Relaxed structures from a DFT study of an O vacancy near the interface of nitrided SiO2 on the polar faces of 4H-SiC

They can include metastable forms and reference structures, such as a clean host or a free molecule. Learned potentials proposed many of the starting structures, and made any amorphous part.

A periodic cell (C83H3N13O61Si122, charge +1, net moment 1 μB), relaxed in r2SCAN:
282
Lattice="11.0972 0 0 -0.4268 11.089 0 -0.4669 -0.38 26.8402" pbc="T T T"
C 7.999 0.716 0.557
C 2.044 2.068 0.726
C 6.357 6.518 0.736
C 3.303 7.289 0.678
C 0.221 7.949 0.665
C 10.15 2.948 0.807
N 5.019 1.385 0.935
C 1.233 5.062 0.873
N 8.387 8.793 0.887
N 5.419 9.574 0.868
N 2.463 10.257 0.944
N 10.557 10.978 0.903
N 7.11 3.613 0.979
N 4.208 4.29 0.978
N 9.263 5.826 1.005
Si 9.744 1.145 1.315
Si 5.042 7.857 1.269
Si 2.007 8.554 1.315
Si 10.059 9.293 1.289
Si 7.117 10.016 1.254
Si 1.591 0.332 1.364
Si 6.693 1.911 1.362
Si 3.772 2.596 1.371
Si 0.782 3.339 1.437
Si 8.792 4.141 1.435
Si 5.857 4.783 1.433
Si 2.96 5.52 1.428
Si 8.062 7.079 1.397
Si 4.152 10.765 1.364
Si -0.145 6.253 1.458
C 9.696 1.142 3.223
C 5.006 7.777 3.195
C 2.003 8.501 3.223
C 10.137 9.244 3.211
C 7.141 10.036 3.189
C 1.589 0.386 3.257
C 6.72 1.866 3.255
C 3.723 2.6 3.27
C 0.758 3.341 3.306
C 8.844 4.094 3.307
C 5.868 4.835 3.307
C 2.894 5.569 3.3
C -0.108 6.293 3.316
C 7.991 7.061 3.278
C 4.153 10.741 3.254
Si 8.85 10.495 3.847
Si 6.287 0.148 3.879
Si 3.297 0.877 3.895
Si 0.31 1.613 3.894
Si 8.418 2.361 3.897
Si 5.435 3.097 3.906
Si 2.463 3.836 3.923
Si 10.559 4.568 3.929
Si 7.569 5.333 3.925
Si 4.593 6.069 3.907
Si 1.601 6.792 3.906
Si 9.702 7.543 3.904
Si 6.711 8.303 3.854
Si 3.721 9.011 3.855
Si 0.734 9.746 3.87
C 6.285 0.147 5.784
C 3.296 0.881 5.794
C 0.306 1.617 5.793
C 8.419 2.36 5.797
C 5.433 3.1 5.801
C 2.45 3.84 5.813
C 10.558 4.575 5.817
C 7.568 5.327 5.814
C 4.584 6.067 5.803
C 1.595 6.797 5.803
C 9.7 7.541 5.799
C 6.705 8.287 5.769
C 3.72 9.012 5.77
C 0.737 9.748 5.777
C 8.846 10.492 5.762
Si 1.589 0.384 6.406
Si 9.697 1.124 6.407
Si 6.711 1.869 6.418
Si 3.726 2.605 6.423
Si 0.74 3.342 6.427
Si 8.845 4.088 6.421
Si 5.859 4.828 6.422
Si 2.876 5.568 6.425
Si -0.116 6.307 6.42
Si 7.989 7.055 6.414
Si 5.003 7.791 6.406
Si 2.017 8.522 6.411
Si 10.127 9.266 6.404
Si 7.137 10.006 6.396
Si 4.15 10.739 6.405
C 1.589 0.387 8.3
C 9.693 1.125 8.303
C 6.706 1.876 8.317
C 3.72 2.609 8.313
C 0.735 3.343 8.323
C 8.842 4.092 8.309
C 5.854 4.825 8.318
C 2.87 5.565 8.319
C -0.119 6.309 8.313
C 7.989 7.05 8.316
C 4.998 7.787 8.303
C 2.014 8.523 8.312
C 10.127 9.27 8.303
C 7.132 10.003 8.296
C 4.148 10.742 8.31
Si -0.113 -0.096 8.933
Si 7.982 0.638 8.928
Si 4.995 1.385 8.945
Si 2.02 2.103 8.941
Si 10.112 2.855 8.925
Si 7.143 3.603 8.947
Si 4.147 4.33 8.948
Si 1.159 5.079 8.942
Si 9.277 5.811 8.94
Si 6.274 6.553 8.93
Si 3.292 7.289 8.939
Si 0.302 8.033 8.941
Si 8.418 8.783 8.923
Si 5.424 9.505 8.93
Si 2.437 10.249 8.938
C -0.113 -0.087 10.837
C 7.97 0.64 10.828
C 2.015 2.095 10.841
C 10.102 2.853 10.814
C 1.153 5.076 10.844
C 6.272 6.551 10.834
C 3.282 7.28 10.848
C 0.294 8.036 10.849
C 8.417 8.79 10.823
C 5.413 9.496 10.841
C 2.435 10.245 10.84
C 4.984 1.397 10.852
C 7.153 3.612 10.856
C 4.148 4.332 10.852
C 9.284 5.813 10.855
Si 9.685 1.132 11.436
Si 0.719 3.325 11.395
Si 7.992 7.055 11.394
Si 7.119 10.006 11.431
Si 4.14 10.753 11.444
Si 1.591 0.377 11.503
Si 6.698 1.889 11.452
Si 3.69 2.629 11.507
Si 8.871 4.09 11.498
Si 5.856 4.824 11.468
Si 2.862 5.549 11.474
Si -0.11 6.313 11.501
Si 4.981 7.761 11.462
Si 2.003 8.521 11.458
Si 10.126 9.294 11.456
C 0.693 3.298 13.219
C 9.657 1.128 13.312
C 6.692 1.901 13.325
C 7.992 7.058 13.265
C 2.014 8.519 13.334
C 4.139 10.759 13.324
C 3.66 2.66 13.444
C 5.878 4.828 13.375
C 2.855 5.54 13.366
C 4.964 7.735 13.436
C 10.111 9.321 13.36
C 7.097 10.001 13.356
C 1.596 0.347 13.471
C 8.904 4.104 13.479
C -0.097 6.342 13.452
Si 6.688 8.259 13.797
Si 6.242 0.182 13.943
Si 0.273 1.615 13.93
Si 7.592 5.341 13.916
Si 9.674 7.61 13.911
Si 3.701 9.053 13.917
Si 3.308 0.906 14.007
Si 8.409 2.368 13.968
Si 5.417 3.126 14.017
Si 2.23 3.897 14.044
Si 1.665 6.8 14.032
Si 8.794 10.529 13.968
Si -0.373 4.564 14.071
Si 4.546 5.956 14.058
Si 0.72 9.684 14.069
H 6.751 8.068 15.449
O 7.639 5.663 15.548
O 3.547 9.121 15.546
O 3.598 0.956 15.63
O 8.384 2.169 15.605
C 0.84 4.38 15.647
N 9.306 7.925 15.589
O 8.523 10.711 15.602
N 6.275 0.386 15.683
O 4.568 5.626 15.692
N 5.385 3.067 15.779
N 2.005 6.836 15.756
N 0.727 9.227 15.797
H 0.621 3.415 16.119
Si 7.934 7.143 16.108
Si 7.893 0.729 16.21
Si 5.023 1.425 16.3
Si 2.253 8.454 16.26
Si -0.532 8.392 16.681
Si 4.978 4.439 16.757
Si 1.079 5.825 16.856
O -0.136 6.891 17.175
O 7.663 7.262 17.65
O 7.838 0.782 17.786
O 3.853 3.859 17.817
O 6.048 5.138 17.768
O 2.603 8.406 17.809
O 4.811 1.442 17.904
O 10.177 9.152 18.043
O 1.38 5.51 18.486
Si 6.645 6.387 18.595
Si 3.849 2.49 18.718
O 2.328 1.928 18.817
O 0.026 0.515 18.855
O 5.522 7.479 18.968
Si 7.56 0.136 19.237
O 1.847 10.385 19.243
Si 2.308 8.847 19.324
O 5.841 10.227 19.267
Si 9.979 10.187 19.265
Si 1.521 0.709 19.485
O 8.409 10.292 19.515
O 7.542 5.852 19.794
O 10.208 5.965 19.94
Si 0.733 6.217 19.852
O 1.214 7.784 19.868
Si 5.28 8.811 19.87
O 3.692 8.855 20.147
O 7.516 1.442 20.176
O 4.432 2.613 20.211
Si 8.848 5.39 20.632
O 8.865 3.758 20.695
O -0.472 9.768 20.714
O 1.339 0.869 21.098
O 6.043 8.527 21.245
Si 7.891 2.587 21.264
O 1.265 5.657 21.294
Si 5.073 2.497 21.691
O 6.487 3.294 21.684
Si 0.181 10.715 21.878
O 8.62 5.979 22.116
O 7.685 10.402 22.122
O 5.457 0.986 22.164
O 8.595 1.85 22.527
Si 6.666 9.22 22.545
O 10.543 0.147 22.848
O 4.015 3.038 22.762
O 1.278 9.969 22.804
Si 1.345 5.768 22.91
Si 8.965 0.349 23.025
O 7.477 8.094 23.311
Si 7.799 6.527 23.39
O 2.393 6.901 23.393
O 1.882 4.353 23.454
O 5.493 9.843 23.459
Si 5.33 0.244 23.606
O 6.434 5.681 23.618
O -0.038 6.103 23.677
O 3.768 0.186 23.914
Si 3.212 3.647 24.013
Si 2.059 10.35 24.179
O 8.566 0.009 24.57
O 4.233 4.674 24.733
O 8.69 6.463 24.716
O 4.62 7.305 24.651
O 6.13 0.989 24.822
Si 5.338 5.853 24.791
Si 3.018 7.493 24.757
O 2.562 9.018 24.915
Si 10.188 6.037 25.046
O 2.654 2.55 25.066
O 1.545 0.127 25.157
O -0.035 2.137 25.217
O 8.307 2.386 25.355
Si 7.6 0.907 25.533
O 10.06 4.466 25.461
Si 1.448 1.655 25.69
Si 9.772 2.917 25.828
O 2.566 6.674 26.099
O -0.277 7.149 26.088
O 6.152 5.861 26.185
H 0.814 4.681 26.624

A periodic cell (C83H3N13O61Si122, charge +1, net moment 1 μB), relaxed in r2SCAN:
282
Lattice="11.0972 0 0 -0.4268 11.089 0 -0.4669 -0.38 26.8402" pbc="T T T"
C 7.996 0.714 0.554
C 2.039 2.067 0.727
C 3.3 7.292 0.698
C 0.217 7.954 0.689
C 10.145 2.947 0.806
C 6.355 6.516 0.75
N 5.017 1.381 0.933
C 1.229 5.063 0.871
N 8.387 8.791 0.889
N 5.418 9.57 0.869
N 2.462 10.254 0.947
N 10.555 10.976 0.903
N 7.108 3.61 0.978
N 4.206 4.287 0.977
N 9.262 5.827 1.009
Si 9.742 1.142 1.312
Si 5.042 7.855 1.277
Si 2.006 8.555 1.332
Si 10.058 9.294 1.298
Si 7.116 10.013 1.253
Si 1.589 0.329 1.363
Si 6.691 1.907 1.36
Si 3.77 2.592 1.368
Si 0.778 3.338 1.435
Si 8.789 4.139 1.435
Si 5.855 4.78 1.435
Si 2.958 5.518 1.429
Si 8.061 7.079 1.402
Si 4.151 10.761 1.364
Si -0.146 6.253 1.466
C 9.697 1.136 3.219
C 5.008 7.773 3.198
C 2.005 8.498 3.232
C 10.138 9.241 3.215
C 7.142 10.031 3.188
C 1.59 0.38 3.255
C 6.722 1.858 3.251
C 3.726 2.593 3.266
C 0.759 3.336 3.301
C 8.844 4.089 3.304
C 5.869 4.829 3.305
C 2.895 5.564 3.299
C -0.107 6.289 3.32
C 7.993 7.058 3.28
C 4.155 10.734 3.253
Si 8.85 10.489 3.846
Si 6.289 0.14 3.878
Si 3.3 0.869 3.892
Si 0.313 1.606 3.887
Si 8.42 2.354 3.891
Si 5.439 3.09 3.901
Si 2.466 3.829 3.916
Si 10.56 4.562 3.924
Si 7.57 5.329 3.921
Si 4.597 6.063 3.903
Si 1.604 6.787 3.906
Si 9.703 7.539 3.904
Si 6.713 8.298 3.857
Si 3.723 9.006 3.86
Si 0.735 9.739 3.873
C 6.289 0.135 5.784
C 3.303 0.87 5.79
C 0.313 1.605 5.784
C 8.425 2.349 5.788
C 5.445 3.09 5.793
C 2.46 3.831 5.803
C 10.562 4.567 5.807
C 7.571 5.322 5.806
C 4.593 6.06 5.795
C 1.601 6.788 5.8
C 9.702 7.535 5.795
C 6.709 8.28 5.771
C 3.725 9.001 5.773
C 0.741 9.734 5.775
C 8.85 10.479 5.758
Si 1.594 0.368 6.396
Si 9.703 1.108 6.393
Si 6.72 1.857 6.413
Si 3.739 2.595 6.408
Si 0.748 3.332 6.409
Si 8.847 4.081 6.404
Si 5.866 4.82 6.415
Si 2.888 5.561 6.411
Si -0.114 6.302 6.407
Si 7.993 7.047 6.412
Si 5.008 7.781 6.409
Si 2.022 8.51 6.415
Si 10.132 9.256 6.405
Si 7.142 9.996 6.399
Si 4.154 10.726 6.406
C 1.597 0.361 8.283
C 9.702 1.102 8.282
C 6.72 1.857 8.311
C 3.743 2.595 8.292
C 0.747 3.331 8.299
C 8.842 4.083 8.284
C 5.862 4.814 8.31
C 2.89 5.557 8.296
C -0.118 6.304 8.291
C 7.997 7.039 8.314
C 5.007 7.773 8.308
C 2.021 8.507 8.322
C 10.135 9.257 8.307
C 7.141 9.99 8.302
C 4.153 10.722 8.311
Si -0.103 -0.108 8.931
Si 8 0.624 8.932
Si 5.01 1.362 8.934
Si 2.044 2.074 8.891
Si 10.105 2.834 8.875
Si 7.146 3.587 8.932
Si 4.156 4.318 8.936
Si 1.176 5.088 8.89
Si 9.286 5.797 8.926
Si 6.285 6.54 8.931
Si 3.303 7.274 8.946
Si 0.308 8.017 8.946
Si 8.428 8.77 8.928
Si 5.434 9.491 8.936
Si 2.443 10.232 8.948
C 10.093 2.831 10.737
C -0.098 -0.1 10.844
C 8.001 0.625 10.844
C 5.006 1.361 10.835
C 2.051 2.062 10.761
C 7.153 3.589 10.836
C 4.156 4.315 10.844
C 1.178 5.097 10.76
C 9.294 5.79 10.841
C 6.289 6.534 10.836
C 8.432 8.774 10.83
C 5.43 9.478 10.849
C 3.296 7.261 10.865
C 0.3 8.013 10.865
C 2.438 10.225 10.866
Si 0.741 3.328 11.169
Si 9.721 1.135 11.449
Si 6.71 1.866 11.445
Si 8.012 7.036 11.397
Si 7.137 9.991 11.441
Si 1.599 0.384 11.507
Si 3.714 2.591 11.46
Si 8.874 4.06 11.454
Si 5.867 4.805 11.46
Si 2.862 5.525 11.478
Si -0.096 6.273 11.491
Si 4.999 7.743 11.469
Si 2.007 8.493 11.486
Si 10.139 9.278 11.47
Si 4.152 10.724 11.456
C 0.733 3.322 12.9
C 6.697 1.872 13.32
C 8.024 7.038 13.272
C 4.151 10.71 13.346
C 9.731 1.16 13.358
C 3.693 2.598 13.374
C 8.901 4.056 13.414
C 5.895 4.808 13.369
C 2.847 5.482 13.409
C 4.986 7.709 13.44
C 2.006 8.478 13.373
C 10.133 9.301 13.381
C 7.127 9.992 13.37
C 1.595 0.394 13.514
C -0.092 6.253 13.475
Si 6.718 8.24 13.807
Si 0.365 1.824 13.92
Si 2.223 3.725 13.899
Si -0.364 4.385 13.936
Si 7.621 5.315 13.903
Si 9.715 7.569 13.933
Si 3.705 9 13.942
Si 6.254 0.158 13.957
Si 3.335 0.876 14.005
Si 8.412 2.346 13.955
Si 5.424 3.107 13.997
Si 8.834 10.541 13.978
Si 4.557 5.928 14.055
Si 1.632 6.728 14.08
Si 0.735 9.707 14.086
C 0.74 3.293 15.227
O 7.693 5.627 15.54
H 6.82 8.043 15.459
O 3.626 0.952 15.628
O 8.384 2.177 15.595
N 9.398 7.854 15.632
O 3.542 9.004 15.575
O 8.542 10.718 15.612
N 6.289 0.391 15.698
O 4.582 5.66 15.695
N 5.377 3.084 15.764
N 1.841 6.778 15.836
N 0.744 9.294 15.821
Si 7.997 7.099 16.119
Si 7.907 0.74 16.216
Si 5.037 1.443 16.305
H 0.737 3.26 16.316
Si 2.211 8.419 16.296
Si 4.986 4.466 16.749
Si -0.565 8.589 16.73
Si 0.899 6.027 17.137
O -0.068 7.284 17.555
O 7.718 7.233 17.659
O 7.862 0.828 17.791
O 3.862 3.899 17.811
O 6.055 5.168 17.769
O 4.833 1.486 17.911
O 2.564 8.386 17.85
O 9.978 9.495 17.931
Si 6.647 6.419 18.598
Si 3.887 2.547 18.732
O 1.364 5.632 18.683
O 0.047 0.689 18.927
O 2.373 1.991 18.868
O 5.547 7.554 18.923
O 1.837 10.439 19.199
Si 7.535 0.258 19.264
O 5.862 10.297 19.275
Si 9.947 10.378 19.28
Si 2.314 8.907 19.353
Si 1.561 0.776 19.527
O 8.412 10.511 19.665
O 7.505 5.905 19.837
Si 5.307 8.869 19.853
Si 0.7 6.351 20.018
O 1.253 7.892 20.036
O 10.173 6.104 20.053
O 3.722 8.945 20.132
O 7.423 1.591 20.16
O 4.487 2.703 20.214
O 8.849 3.844 20.746
Si 8.813 5.475 20.693
O -0.458 9.841 20.67
O 1.417 0.877 21.148
O 6.069 8.545 21.222
Si 7.865 2.67 21.295
O 1.226 5.702 21.405
Si 5.064 2.576 21.72
O 6.477 3.374 21.774
Si 0.19 10.736 21.88
O 5.433 1.059 22.18
O 8.578 6.054 22.174
O 7.638 10.44 22.151
O 8.588 1.878 22.513
Si 6.626 9.249 22.55
O 10.529 0.174 22.82
O 3.961 3.109 22.752
O 1.247 9.954 22.826
Si 8.954 0.379 23.02
Si 1.313 5.808 23.009
Si 7.753 6.581 23.447
O 2.377 6.939 23.449
O 7.41 8.143 23.371
O 5.412 9.864 23.412
Si 5.294 0.278 23.598
O 1.834 4.392 23.559
O 6.401 5.71 23.642
O -0.083 6.159 23.729
O 3.728 0.231 23.898
Si 3.185 3.672 24.044
Si 2.041 10.37 24.185
O 8.576 0.037 24.572
O 4.614 7.328 24.707
O 6.119 0.978 24.824
O 4.215 4.688 24.768
Si 5.316 5.866 24.822
O 8.644 6.51 24.773
Si 3.015 7.534 24.8
O 2.582 9.064 24.941
O 2.655 2.547 25.079
Si 10.14 6.063 25.089
O 1.515 0.138 25.159
O -0.041 2.167 25.216
O 8.288 2.399 25.36
Si 7.592 0.912 25.533
O 10.018 4.483 25.467
Si 1.434 1.665 25.695
Si 9.756 2.929 25.83
O 2.54 6.704 26.121
O -0.292 7.163 26.117
O 6.151 5.855 26.201
H 0.808 4.686 26.62

A periodic cell (C83H3N13O61Si122, charge +1, net moment 1 μB), relaxed in r2SCAN:
282
Lattice="11.0972 0 0 -0.4268 11.089 0 -0.4669 -0.38 26.8402" pbc="T T T"
C 7.984 0.688 0.533
C 2.021 2.054 0.721
C 3.285 7.289 0.717
C 0.205 7.947 0.7
C 10.12 2.937 0.792
C 6.342 6.517 0.772
N 4.995 1.38 0.926
C 1.203 5.059 0.872
N 8.366 8.785 0.898
N 5.394 9.567 0.875
N 2.437 10.251 0.95
N 10.535 10.971 0.904
N 7.086 3.611 0.968
N 4.18 4.287 0.984
N 9.242 5.83 1.014
Si 9.719 1.134 1.311
Si 6.673 1.903 1.341
Si 5.022 7.855 1.297
Si 1.984 8.553 1.344
Si 10.037 9.29 1.304
Si 7.094 10.006 1.261
Si 1.565 0.325 1.373
Si 3.748 2.59 1.373
Si 0.753 3.331 1.429
Si 8.768 4.139 1.43
Si 5.832 4.778 1.442
Si 2.932 5.516 1.439
Si 8.042 7.079 1.423
Si 4.127 10.761 1.368
Si -0.169 6.252 1.479
C 9.666 1.141 3.218
C 6.694 1.864 3.241
C 4.979 7.78 3.21
C 1.975 8.506 3.242
C 10.11 9.247 3.222
C 7.112 10.036 3.192
C 1.559 0.387 3.262
C 3.694 2.598 3.269
C 0.727 3.34 3.299
C 8.816 4.095 3.301
C 5.839 4.835 3.311
C 2.863 5.57 3.306
C -0.136 6.295 3.329
C 7.967 7.065 3.295
C 4.123 10.742 3.256
Si 6.258 0.15 3.879
Si 3.267 0.878 3.901
Si 0.28 1.614 3.895
Si 8.388 2.361 3.892
Si 5.406 3.095 3.904
Si 2.433 3.836 3.923
Si 10.529 4.569 3.93
Si 7.54 5.335 3.927
Si 4.563 6.07 3.912
Si 1.573 6.796 3.917
Si 9.675 7.548 3.917
Si 6.682 8.307 3.868
Si 3.692 9.016 3.869
Si 0.704 9.75 3.885
Si 8.819 10.498 3.852
C 6.248 0.153 5.782
C 3.261 0.888 5.8
C 0.273 1.625 5.793
C 8.384 2.366 5.79
C 5.398 3.105 5.799
C 2.417 3.849 5.812
C 10.523 4.584 5.815
C 7.532 5.336 5.811
C 4.549 6.078 5.802
C 1.561 6.808 5.809
C 9.666 7.553 5.806
C 6.668 8.299 5.777
C 3.685 9.02 5.777
C 0.703 9.758 5.79
C 8.81 10.5 5.764
Si 1.554 0.395 6.418
Si 9.662 1.132 6.406
Si 6.677 1.873 6.414
Si 3.689 2.613 6.426
Si 0.706 3.352 6.425
Si 8.808 4.096 6.415
Si 5.821 4.838 6.418
Si 2.842 5.58 6.426
Si -0.151 6.319 6.422
Si 7.95 7.066 6.415
Si 4.964 7.801 6.417
Si 1.983 8.532 6.425
Si 10.091 9.278 6.414
Si 7.1 10.018 6.405
Si 4.114 10.745 6.413
C 1.55 0.403 8.316
C 9.658 1.138 8.296
C 6.668 1.882 8.306
C 3.677 2.62 8.319
C 0.696 3.363 8.314
C 8.796 4.107 8.296
C 5.805 4.843 8.306
C 2.83 5.585 8.314
C -0.161 6.33 8.308
C 7.942 7.07 8.308
C 4.952 7.802 8.312
C 1.976 8.539 8.327
C 10.085 9.289 8.309
C 7.092 10.022 8.304
C 4.106 10.749 8.314
Si -0.155 -0.078 8.946
Si 7.954 0.657 8.937
Si 4.958 1.389 8.936
Si 10.071 2.87 8.908
Si 7.087 3.615 8.921
Si 4.098 4.348 8.943
Si 1.121 5.102 8.928
Si 9.228 5.834 8.923
Si 6.229 6.571 8.931
Si 0.261 8.056 8.945
Si 8.376 8.8 8.929
Si 5.386 9.519 8.944
Si 1.969 2.125 8.952
Si 3.249 7.302 8.963
Si 2.397 10.264 8.959
C 7.955 0.669 10.843
C 4.948 1.393 10.83
C 10.052 2.882 10.782
C 7.074 3.628 10.808
C 4.085 4.348 10.843
C 1.11 5.121 10.815
C 9.222 5.844 10.819
C 6.22 6.573 10.828
C 8.372 8.815 10.823
C -0.153 -0.065 10.857
C 1.948 2.137 10.864
C 3.235 7.293 10.886
C 0.248 8.07 10.854
C 5.377 9.511 10.852
C 2.391 10.264 10.876
Si 6.657 1.905 11.43
Si 0.637 3.408 11.387
Si 8.787 4.112 11.409
Si 5.79 4.847 11.439
Si 7.934 7.087 11.405
Si 1.544 0.411 11.524
Si 9.676 1.179 11.467
Si 3.663 2.625 11.468
Si 2.804 5.552 11.507
Si -0.17 6.338 11.454
Si 4.944 7.781 11.499
Si 1.952 8.534 11.491
Si 10.069 9.315 11.467
Si 7.084 10.033 11.453
Si 4.109 10.759 11.458
C 0.571 3.47 13.215
C 6.652 1.919 13.3
C 8.751 4.126 13.294
C 5.781 4.856 13.336
C 7.925 7.098 13.262
C 7.08 10.045 13.342
C 4.121 10.752 13.35
C 9.704 1.212 13.38
C 3.662 2.618 13.355
C -0.185 6.381 13.361
C 4.926 7.756 13.445
C 1.947 8.52 13.41
C 10.047 9.35 13.394
C 1.563 0.406 13.498
C 2.787 5.5 13.461
Si 7.485 5.373 13.826
Si 6.243 0.198 13.942
Si 8.365 2.415 13.912
Si 9.601 7.623 13.907
Si 3.682 9.047 13.931
Si 3.31 0.906 14.018
Si 0.366 1.806 14.03
Si 5.38 3.148 13.967
Si 2.242 3.709 14.004
Si 10.395 4.691 13.997
Si 1.535 6.744 14.026
Si 6.664 8.306 13.976
Si 8.764 10.596 13.956
Si 4.5 5.991 14.078
Si 0.643 9.754 14.066
C 1.357 2.722 15.431
O 7.639 5.466 15.448
H 6.712 8.302 15.455
O 3.659 0.966 15.642
O 8.379 2.252 15.555
N 9.479 7.568 15.633
O 3.501 9.115 15.6
O 8.559 10.761 15.6
N 6.323 0.434 15.689
N 5.366 3.117 15.727
O 4.556 5.692 15.727
N 1.768 6.825 15.796
N 0.631 9.357 15.839
Si 9.088 5.906 16.086
Si 2.113 8.522 16.113
Si 7.941 0.802 16.185
Si 5.081 1.483 16.286
H 1.45 2.635 16.509
Si 5.05 4.49 16.736
Si 10.41 8.514 16.701
Si 1.351 6.618 17.433
O 8.662 6.015 17.648
O 6.169 5.112 17.744
O -0.059 7.329 17.666
O 8.005 0.945 17.758
O 3.939 3.918 17.835
O 2.346 8.088 17.751
O 4.993 1.533 17.907
O 9.726 9.387 17.885
Si 7.224 6.143 18.402
O 6.57 7.651 18.469
O 0.516 0.304 18.645
O 1.484 5.641 18.709
Si 4.051 2.572 18.755
O 2.605 1.853 18.921
Si 7.767 0.381 19.239
O 6.247 10.259 19.193
Si 10.113 10.287 19.173
Si 2.673 8.694 19.307
O 2.366 10.264 19.302
Si 1.886 0.539 19.479
O 4.243 8.474 19.458
Si 5.863 8.703 19.49
O 9.196 -0.165 19.732
O 7.639 5.757 19.906
O 7.466 1.674 20.147
Si 0.87 6.28 20.148
O 1.656 7.75 20.147
O 4.632 2.819 20.23
O 10.346 6.098 20.188
O -0.305 9.626 20.528
Si 8.957 5.428 20.779
O 9.037 3.8 20.886
O 6.294 8.369 21.001
O 1.506 0.662 21.055
Si 7.976 2.652 21.349
O 1.374 5.561 21.486
Si 5.17 2.617 21.744
Si 0.254 10.537 21.788
O 6.607 3.364 21.874
O 5.469 1.064 22.114
O 7.64 10.363 22.067
O 8.66 6.055 22.227
Si 6.63 9.144 22.372
O 8.676 1.766 22.509
O 10.557 -0.027 22.677
O 4.048 3.123 22.779
O 1.283 9.815 22.81
Si 9.002 0.245 22.959
Si 1.379 5.737 23.099
O 5.312 9.753 23.079
O 7.342 8.105 23.335
Si 5.308 0.175 23.459
Si 7.779 6.57 23.464
O 2.405 6.915 23.48
O 1.901 4.343 23.681
O 6.458 5.657 23.68
O 3.743 0.176 23.79
O -0.043 6.088 23.759
Si 3.272 3.62 24.103
Si 2.066 10.325 24.152
O 8.652 -0.076 24.524
O 6.177 0.754 24.718
O 4.648 7.292 24.702
O 4.288 4.638 24.838
O 8.682 6.582 24.782
Si 3.056 7.52 24.823
Si 5.365 5.84 24.851
O 2.639 9.057 24.952
O 1.533 0.118 25.098
O 2.732 2.465 25.099
Si 10.143 6.037 25.106
O -0.014 2.168 25.206
O 8.303 2.29 25.314
O 9.942 4.453 25.447
Si 7.632 0.79 25.476
Si 1.454 1.633 25.685
Si 9.743 2.885 25.809
O 2.563 6.696 26.134
O -0.271 7.128 26.133
O 6.192 5.881 26.229
H 0.783 4.685 26.621
